Relaxed surfaces of MnSc2O4 (Fd-3m)

Miller indices refer to the conventional cell with roughly a = 8.8 Å. A slab's termination, or an adsorbate's site, needn't be the most stable one. Unless it was free, the lattice is the bulk crystal's, which may come from another functional.

A (100) slab (12 Mn, 48 O and 24 Sc atoms), relaxed in r2SCAN+U with the first 30 atoms held:
84
Lattice="6.2523 0 0 0 12.5046 0 0 0 28.1631" pbc="T T F"
Mn 3.126 4.689 11.871
Mn 3.126 10.941 11.871
O 1.42 1.563 12.875
O 4.832 1.563 12.875
O 1.42 7.815 12.875
O 4.832 7.815 12.875
Sc 0 0 12.976
Sc 0 3.126 12.976
Sc 0 6.252 12.976
Sc 0 9.378 12.976
O 1.42 4.689 13.077
O 4.832 4.689 13.077
O 1.42 10.941 13.077
O 4.832 10.941 13.077
Mn 3.126 1.563 14.082
Mn 3.126 7.815 14.082
O 0 3.269 15.086
O 0 6.109 15.086
O 0 9.521 15.086
O 0 12.362 15.086
Sc 1.563 4.689 15.187
Sc 4.689 4.689 15.187
Sc 1.563 10.941 15.187
Sc 4.689 10.941 15.187
O 3.126 3.269 15.288
O 3.126 6.109 15.288
O 3.126 9.521 15.288
O 3.126 12.362 15.288
Mn 0 1.563 16.292
Mn 0 7.815 16.292
O 1.626 4.69 8.436
O 4.626 4.69 8.436
O 1.795 10.942 8.499
O 4.458 10.942 8.499
Sc 3.126 9.431 8.619
Sc 3.126 12.452 8.618
O 1.726 1.703 8.679
O 4.526 1.703 8.679
Mn 0 3.21 8.73
Sc 3.126 3.198 8.713
Mn 0 6.167 8.73
Sc 3.126 6.181 8.712
O 1.726 7.677 8.679
O 4.526 7.677 8.679
Mn 0 10.941 9.506
O 3.126 0.112 10.639
O 3.126 9.266 10.64
O 3.126 2.98 10.712
O 3.126 6.398 10.711
Sc 1.552 1.518 10.777
Sc 4.7 1.518 10.777
O 0 2.881 10.828
O 0 6.497 10.828
Sc 1.552 7.86 10.777
Sc 4.701 7.86 10.777
O 0 0.099 10.873
O 0 9.279 10.874
Sc 3.126 0.033 17.342
O 1.698 4.689 17.294
O 4.554 4.689 17.294
Sc 3.126 9.345 17.342
O 1.733 10.941 17.34
O 4.519 10.941 17.34
Sc 3.126 3.171 17.449
Sc 3.126 6.207 17.449
O 1.7 1.547 17.466
O 4.552 1.547 17.466
O 1.7 7.831 17.466
O 4.552 7.831 17.466
Mn 0 4.689 18.599
Mn 0 10.941 18.628
O 3.126 2.838 19.449
O 3.126 6.54 19.449
Sc 1.485 1.633 19.498
Sc 4.767 1.633 19.498
Sc 1.485 7.745 19.498
Sc 4.767 7.745 19.498
O 3.126 0.21 19.577
O 0 2.942 19.629
O 0 6.436 19.63
O 3.126 9.168 19.578
O 0 0.193 19.67
O 0 9.185 19.67
Mn 3.126 10.941 20.067

A (100) slab (12 Mn, 48 O and 24 Sc atoms), relaxed in r2SCAN+U:
84
Lattice="8.8421 0 0 0 8.8421 0 0 0 28.1631" pbc="T T F"
Mn 7.737 1.105 8.17
O 2.297 0.186 8.519
O 4.335 2.025 8.519
O 6.818 4.507 8.52
O 8.656 6.545 8.52
O 0.17 2.38 8.595
O 6.462 8.672 8.595
Sc 2.347 2.231 8.673
O 2.037 4.247 8.726
Sc 0.021 4.558 8.675
Sc 6.611 6.495 8.675
O 4.595 6.805 8.726
Sc 4.285 8.821 8.673
Mn 5.505 3.337 9.547
Mn 1.127 7.716 9.547
O 2.123 2.312 10.707
O 0.102 4.332 10.71
Sc 2.241 4.448 10.726
Sc 4.391 6.604 10.726
O 6.529 6.72 10.71
O 4.508 8.741 10.707
O 8.713 0.125 10.811
O 6.76 2.085 10.811
Sc 0.03 2.237 10.823
Sc 6.602 8.815 10.823
O 4.334 4.512 10.877
O 2.297 6.541 10.877
Mn 3.316 1.105 11.909
Mn 7.737 5.526 11.908
O 6.729 0.101 12.873
O 8.745 2.109 12.873
O 2.318 4.524 12.887
O 4.314 6.528 12.887
Sc 6.622 2.225 12.961
Sc 4.418 4.428 12.97
Sc 2.214 6.625 12.97
Sc 0.01 8.828 12.961
O 4.538 2.313 13.074
O 6.54 4.315 13.097
O 0.092 6.737 13.097
O 2.094 8.74 13.074
Mn 1.128 3.316 14.082
Mn 5.504 7.737 14.082
O 6.54 2.316 15.066
O 4.538 4.319 15.089
O 2.094 6.734 15.089
O 0.092 8.736 15.066
Sc 2.214 0.007 15.193
Sc 4.418 2.203 15.193
Sc 6.622 4.407 15.202
Sc 0.01 6.646 15.202
O 4.314 0.103 15.276
O 2.318 2.107 15.276
O 8.745 4.522 15.29
O 6.729 6.53 15.29
Mn 7.737 1.105 16.255
Mn 3.316 5.526 16.254
O 2.297 0.091 17.286
O 4.334 2.12 17.286
Sc 0.03 4.394 17.341
Sc 6.602 6.658 17.341
Sc 4.391 0.027 17.437
Sc 2.241 2.183 17.437
O 6.76 4.546 17.352
O 8.713 6.506 17.352
O 0.102 2.299 17.453
O 2.123 4.32 17.456
O 4.508 6.733 17.456
O 6.529 8.753 17.453
Mn 5.505 3.295 18.616
Mn 1.127 7.758 18.616
O 2.037 2.384 19.437
O 4.595 8.668 19.437
Sc 6.611 0.137 19.488
Sc 0.021 2.074 19.488
Sc 2.347 4.4 19.491
Sc 4.285 6.652 19.491
O 8.656 0.086 19.643
O 6.818 2.124 19.643
O 0.17 4.251 19.568
O 4.335 4.607 19.644
O 2.297 6.446 19.644
O 6.462 6.802 19.568
Mn 7.737 5.526 19.993

A (100) slab (6 Mn, 24 O and 12 Sc atoms, net moment 1.4 μB), relaxed in r2SCAN+U with the first 14 atoms held:
42
Lattice="6.2523 0 0 0 6.2523 0 0 0 27.1589" pbc="T T F"
Mn 1.563 3.126 11.871
O 4.689 1.42 12.875
O 4.689 4.832 12.875
Sc 0 0 12.976
Sc 3.126 0 12.976
O 1.563 1.42 13.077
O 1.563 4.832 13.077
Mn 4.689 3.126 14.082
O 0.143 0 15.086
O 2.983 0 15.086
Sc 1.563 1.563 15.187
Sc 1.563 4.689 15.187
O 0.143 3.126 15.288
O 2.983 3.126 15.288
Mn 4.689 0 7.642
O 1.563 1.757 8.51
O 1.563 4.496 8.51
O 4.689 1.741 8.617
O 4.689 4.512 8.617
Sc 0.085 3.126 8.659
Sc 3.041 3.126 8.659
Mn 1.563 0 9.589
O 3.272 3.126 10.659
O 6.107 3.126 10.659
O 3.286 0 10.82
O 6.093 0 10.82
Sc 4.689 1.548 10.803
Sc 4.689 4.704 10.803
Mn 4.689 0 16.319
O 1.563 1.652 17.295
O 1.563 4.601 17.295
O 4.689 1.723 17.415
O 4.689 4.529 17.415
Sc 0.027 3.126 17.452
Sc 3.099 3.126 17.452
Mn 1.563 0 18.624
O 3.293 0 19.424
O 6.085 0 19.424
Sc 4.689 1.554 19.442
O 3.373 3.126 19.427
O 6.005 3.126 19.427
Sc 4.689 4.698 19.442

A (311) slab (8 Mn, 32 O and 16 Sc atoms), relaxed in r2SCAN+U with the first 22 atoms held:
56
Lattice="6.2523 0 0 -3.1261 10.3682 0 0 0 25.5639" pbc="T T F"
Sc 1.563 2.356 10.874
Sc 0 7.541 10.874
Sc 3.126 7.541 10.874
Mn 4.689 0.471 11.207
O -1.563 8.868 11.388
O 0.143 3.727 11.632
O 2.983 3.727 11.632
O 1.563 8.782 11.571
Sc 1.563 5.184 12.207
O 1.563 1.586 12.843
O 0.143 6.641 12.782
O 2.983 6.641 12.782
O 4.689 1.5 13.026
Mn -1.563 9.897 13.207
Sc 0 2.828 13.54
Sc 3.126 2.828 13.54
Sc 1.563 8.012 13.54
Mn -1.563 6.127 13.873
O 1.563 4.155 14.054
O 4.689 4.069 14.237
O 0.143 9.383 14.298
O 2.983 9.383 14.298
O 3.191 5.942 7.405
O 4.701 0.691 7.57
O 1.561 0.674 7.781
Sc -1.768 7.017 8.216
Mn 1.528 9.211 8.203
Sc 3.182 1.846 8.258
Sc -0.051 1.868 8.28
Mn 2.143 5.045 8.741
O 4.674 3.159 8.766
O -0.176 8.371 8.84
O 1.572 3.147 8.871
O 3.259 8.456 8.931
Sc -1.549 9.918 9.47
O 0.138 0.974 10.102
O 3.001 0.965 10.095
O -1.595 6.276 10.077
O 1.571 6.229 10.328
Mn 4.712 4.172 10.539
Sc 4.633 0.423 14.956
O -0.167 1.927 15.417
O 3.258 1.962 15.449
O 1.659 7.222 15.472
O -1.537 7.095 15.719
Mn 1.711 5.194 15.992
Sc 3.211 8.565 16.119
Mn 1.533 1.224 16.21
Sc 4.689 3.38 16.169
Sc 0.063 8.478 16.479
O 1.666 9.753 16.647
O -1.538 9.741 16.723
O -0.044 4.52 16.812
O 3.435 4.689 16.982
Sc -1.221 5.966 17.405
O -0.146 7.38 18.057

A (310) slab (16 Mn, 64 O and 32 Sc atoms), relaxed in r2SCAN+U with the first 42 atoms held:
112
Lattice="8.8421 0 0 0 13.9805 0 0 0 25.5772" pbc="T T F"
O 2.312 2.924 11.009
O 2.109 9.914 11.009
O 6.53 2.668 11.137
Sc 4.421 2.796 11.073
O 6.733 9.659 11.137
Sc 0 9.786 11.073
O 4.32 4.829 11.644
O 0.101 11.82 11.644
Mn 1.105 1.398 11.772
Sc 2.211 4.893 11.772
Mn 3.316 8.388 11.772
Sc 2.211 11.883 11.772
O 0.101 4.957 11.9
O 4.32 11.947 11.9
O 6.53 0.128 12.407
O 6.733 7.118 12.407
Sc 4.421 0 12.471
O 2.109 6.862 12.535
Sc 0 6.99 12.471
O 2.312 13.853 12.535
O 4.522 2.033 13.042
O 8.741 9.023 13.042
Sc 6.632 2.097 13.17
Mn 5.526 5.592 13.17
Sc 6.632 9.087 13.17
Mn 7.737 12.582 13.17
O 8.741 2.161 13.298
O 4.522 9.151 13.298
O 2.109 4.322 13.805
O 2.312 11.312 13.805
O 6.733 4.066 13.933
Sc 0 4.194 13.869
O 6.53 11.057 13.933
Sc 4.421 11.184 13.869
O 0.101 6.227 14.44
O 4.32 13.218 14.44
Mn 3.316 2.796 14.568
Sc 2.211 6.291 14.568
Mn 1.105 9.786 14.568
Sc 2.211 13.282 14.568
O 4.32 6.355 14.696
O 0.101 13.345 14.696
O 8.655 6.97 7.455
O 4.608 13.958 7.455
O 4.752 6.387 7.699
O 8.511 13.377 7.7
Sc 6.779 6.39 7.761
Sc 6.484 13.379 7.762
Mn 4.827 1.866 8.075
Mn 8.436 8.857 8.074
O 2.083 1.532 8.283
O 2.337 8.522 8.284
Sc 0.057 1.341 8.363
O 6.775 1.296 8.386
Sc 4.364 8.331 8.363
O 6.488 8.287 8.386
O 0.092 3.338 8.866
Mn 1.229 6.896 8.924
O 4.329 10.328 8.866
Mn 3.192 13.886 8.924
O 4.252 3.5 9.035
O 0.168 10.49 9.036
Sc 2.077 3.394 9.065
Sc 2.344 10.384 9.065
Sc 4.436 5.515 9.571
O 6.597 5.689 9.598
Sc 8.827 12.505 9.571
O 6.666 12.679 9.598
O 2.339 5.398 9.662
O 2.082 12.388 9.662
O 8.776 0.566 10.23
O 4.487 7.556 10.23
O 4.551 0.802 10.402
Mn 7.793 4.135 10.389
O 8.712 7.793 10.402
Mn 5.47 11.125 10.389
Sc 6.684 0.707 10.473
Sc 6.579 7.697 10.473
O 6.734 1.541 15.164
O 6.529 8.532 15.164
O 2.113 1.271 15.31
Sc 8.781 1.396 15.34
O 2.308 8.261 15.31
Sc 4.482 8.386 15.34
O 8.806 3.432 15.834
O 4.457 10.422 15.834
Mn 7.703 6.988 15.995
Mn 5.56 13.979 15.995
O 4.464 3.541 16.131
O 8.8 10.531 16.131
Sc 6.688 3.544 16.19
Sc 6.575 10.534 16.19
O 6.483 5.512 16.503
O 6.78 12.502 16.503
Sc 4.534 5.638 16.558
O 2.341 5.672 16.603
Sc 8.729 12.628 16.558
O 2.08 12.662 16.603
Mn 1.435 3.952 17.116
Mn 2.985 10.942 17.115
O 0.188 0.546 17.163
O 4.233 7.536 17.163
Sc 2.199 0.726 17.301
Sc 2.222 7.716 17.301
O 4.234 0.611 17.387
O 0.187 7.601 17.387
Sc 4.499 2.461 17.899
Sc 8.764 9.451 17.899
O 6.329 2.959 17.998
O 6.934 9.949 17.998
O 2.442 2.591 18.115
O 1.979 9.58 18.116

A (111) slab (8 Mn, 32 O and 16 Sc atoms), relaxed in r2SCAN+U:
56
Lattice="6.2523 0 0 0 10.8293 0 0 0 25.1099" pbc="T T F"
Sc 4.689 2.743 7.61
Mn 4.689 9.901 8.546
O 4.689 1.116 8.596
O 3.302 3.493 8.648
O 6.076 3.493 8.648
O 1.563 6.326 8.939
O 0.072 8.991 8.855
O 3.054 8.991 8.855
O 1.563 0.947 8.978
Mn 1.563 4.444 8.973
O 4.689 6.246 9.013
Sc 0.015 7.245 9.861
Sc 3.112 7.245 9.861
Sc 1.563 9.879 9.851
Sc 0.045 1.739 10.037
Sc 3.081 1.739 10.037
Sc 4.689 4.586 10.096
O 4.689 2.676 11.025
O 1.563 2.662 11.102
O 1.563 8.135 11.06
O 0.111 0.104 11.224
O 3.016 0.104 11.224
O 4.689 7.962 11.242
O 3.271 5.444 11.273
O 6.107 5.444 11.273
Mn 1.563 4.564 12.035
Mn 4.689 9.895 12.004
Sc 4.689 6.432 12.522
Sc 1.563 0.787 12.589
Mn 4.689 2.655 13.075
Mn 1.563 8.153 13.106
O 0.145 1.775 13.836
O 2.981 1.775 13.836
O 3.237 7.115 13.886
O 6.142 7.115 13.886
O 1.563 10.086 13.868
O 4.689 4.558 14.007
O 4.689 9.913 14.049
O 1.563 4.543 14.084
Sc 1.563 2.633 15.014
Sc 3.171 5.481 15.074
Sc 6.207 5.481 15.074
Sc 3.141 10.803 15.249
Sc 6.238 10.803 15.249
Sc 4.689 8.17 15.259
O 1.563 0.973 16.097
Mn 4.689 2.776 16.137
O 4.689 6.272 16.132
O 4.689 0.893 16.171
O 3.199 9.057 16.256
O 6.18 9.057 16.256
O 0.176 3.727 16.461
O 2.95 3.727 16.461
O 1.563 6.103 16.514
Mn 1.563 8.148 16.564
Sc 1.563 4.476 17.499
